Relaxed structures: P-3m1 ZrS2(0001) on P21/c Ba2TiO4(001)

4 cells of ZrS2(0001) on 1 of Ba2TiO4(001), with [1-100] along [100]; the film is strained by +4.0% and −4.3% in the plane and +0.5% along its normal. The learned potential PET-MAD placed the film on the substrate, for up to three pairs of terminations. DFT then relaxed up to 6 Å on each side of the interface, with the rest of the substrate held and the rest of the film rigid, and the same atoms of each slab alone.

The interface (16 Ba, 32 O, 32 S, 8 Ti and 16 Zr atoms), relaxed in r2SCAN+rVV10:
104
Lattice="6.0955 0 0 0 7.6536 0 0 0 56" pbc="T T F"
Ba 0.071 3.525 6.67
O 4.514 1.701 7.078
O 1.508 1.336 7.19
O 2.599 3.996 7.689
Ti 2.957 2.198 7.81
O 5.449 5.918 7.755
Ba 2.853 6.546 7.881
Ba 5.88 1.068 9.346
O 0.004 3.618 9.352
Ti 5.776 5.392 9.438
O 3.131 1.499 9.507
O 1.185 6.275 10.006
O 4.338 5.856 10.468
Ba 2.499 3.822 10.733
Ba 2.732 0.004 11.806
O 0.939 2.032 11.928
O 4.091 2.486 12.432
Ti 5.623 1.687 13.019
Ba 5.456 5.032 13.093
O 2.043 5.209 13.114
O 5.345 7.57 13.175
O 2.628 0.083 14.596
O 5.93 2.444 14.657
Ba 2.517 2.622 14.678
Ti 2.35 5.966 14.752
O 3.882 5.168 15.339
O 0.938 5.622 15.844
Ba 5.24 7.65 15.965
Ba 5.467 3.823 17.045
O 3.674 1.795 17.167
O 0.73 1.341 17.672
Ti 2.262 2.139 18.258
Ba 2.096 6.448 18.332
O 1.984 3.91 18.415
O 4.778 6.271 18.353
O 5.362 3.744 19.835
Ba 5.252 1.205 19.918
O 2.569 1.383 19.896
Ti 5.085 5.514 19.991
O 0.521 6.312 20.578
O 3.673 5.859 21.083
Ba 1.88 3.83 21.205
Ba 2.102 7.65 22.285
O 0.276 2.037 22.478
O 3.424 2.465 23.004
Ti 4.948 1.593 23.529
O 1.485 5.303 23.516
O 4.638 7.47 23.618
Ba 4.826 4.9 23.654
O 5.291 2.126 25.208
Ba 1.784 2.708 25.17
Ti 1.665 5.993 25.212
O 2.002 0.135 25.274
O 3.138 5.133 25.803
O 0.122 5.481 25.968
Ba 4.594 7.404 26.281
S 3.662 1.693 28.916
S 0.622 3.607 28.887
S 3.646 5.537 28.922
S 0.65 7.459 28.918
Zr 2.69 3.627 30.349
Zr 5.74 5.521 30.317
Zr 5.752 1.714 30.372
Zr 2.696 7.431 30.425
S 1.731 1.72 31.818
S 4.772 3.624 31.789
S 1.703 5.516 31.809
S 4.794 7.441 31.804
S 3.847 1.707 34.775
S 0.799 3.62 34.775
S 3.847 5.534 34.775
S 0.799 7.447 34.775
Zr 5.915 1.708 36.222
Zr 2.867 3.621 36.222
Zr 5.915 5.535 36.222
Zr 2.867 7.448 36.222
S 1.893 1.708 37.667
S 4.941 3.621 37.667
S 1.893 5.535 37.667
S 4.941 7.448 37.667
S 3.847 1.707 40.66
S 0.799 3.62 40.66
S 3.847 5.534 40.66
S 0.799 7.447 40.66
Zr 5.915 1.708 42.107
Zr 2.867 3.621 42.107
Zr 5.915 5.535 42.107
Zr 2.867 7.448 42.107
S 1.893 1.708 43.553
S 4.941 3.621 43.553
S 1.893 5.535 43.553
S 4.941 7.448 43.553
S 3.988 1.709 46.478
S 0.94 3.622 46.478
S 3.988 5.535 46.478
S 0.94 7.449 46.478
Zr 6.06 1.7 47.916
Zr 3.012 3.614 47.916
Zr 6.06 5.527 47.916
Zr 3.012 7.441 47.916
S 2.041 1.707 49.359
S 5.088 3.621 49.359
S 2.041 5.534 49.359
S 5.088 7.448 49.359

The strained slab of P-3m1 ZrS2(0001) alone (32 S and 16 Zr atoms), relaxed in r2SCAN+rVV10:
48
Lattice="6.0955 0 0 0 7.6536 0 0 0 33.6" pbc="T T F"
S 3.669 1.713 6.602
S 0.621 3.627 6.602
S 3.669 5.54 6.602
S 0.621 7.454 6.602
Zr 5.746 1.71 8.046
Zr 2.698 3.623 8.046
Zr 5.746 5.537 8.046
Zr 2.698 7.45 8.046
S 1.72 1.714 9.486
S 4.768 3.627 9.486
S 1.72 5.541 9.486
S 4.768 7.454 9.486
S 3.823 1.715 12.413
S 0.775 3.628 12.413
S 3.823 5.541 12.413
S 0.775 7.455 12.413
Zr 5.892 1.715 13.86
Zr 2.844 3.629 13.86
Zr 5.892 5.542 13.86
Zr 2.844 7.455 13.86
S 1.869 1.716 15.306
S 4.917 3.629 15.306
S 1.869 5.543 15.306
S 4.917 7.456 15.306
S 3.823 1.715 18.299
S 0.775 3.628 18.299
S 3.823 5.541 18.299
S 0.775 7.455 18.299
Zr 5.892 1.715 19.746
Zr 2.844 3.629 19.746
Zr 5.892 5.542 19.746
Zr 2.844 7.455 19.746
S 1.869 1.716 21.191
S 4.917 3.629 21.191
S 1.869 5.543 21.191
S 4.917 7.456 21.191
S 3.964 1.716 24.116
S 0.917 3.63 24.116
S 3.964 5.543 24.116
S 0.917 7.457 24.116
Zr 6.036 1.708 25.555
Zr 2.989 3.622 25.555
Zr 6.036 5.535 25.555
Zr 2.989 7.448 25.555
S 2.017 1.715 26.998
S 5.065 3.628 26.998
S 2.017 5.542 26.998
S 5.065 7.455 26.998
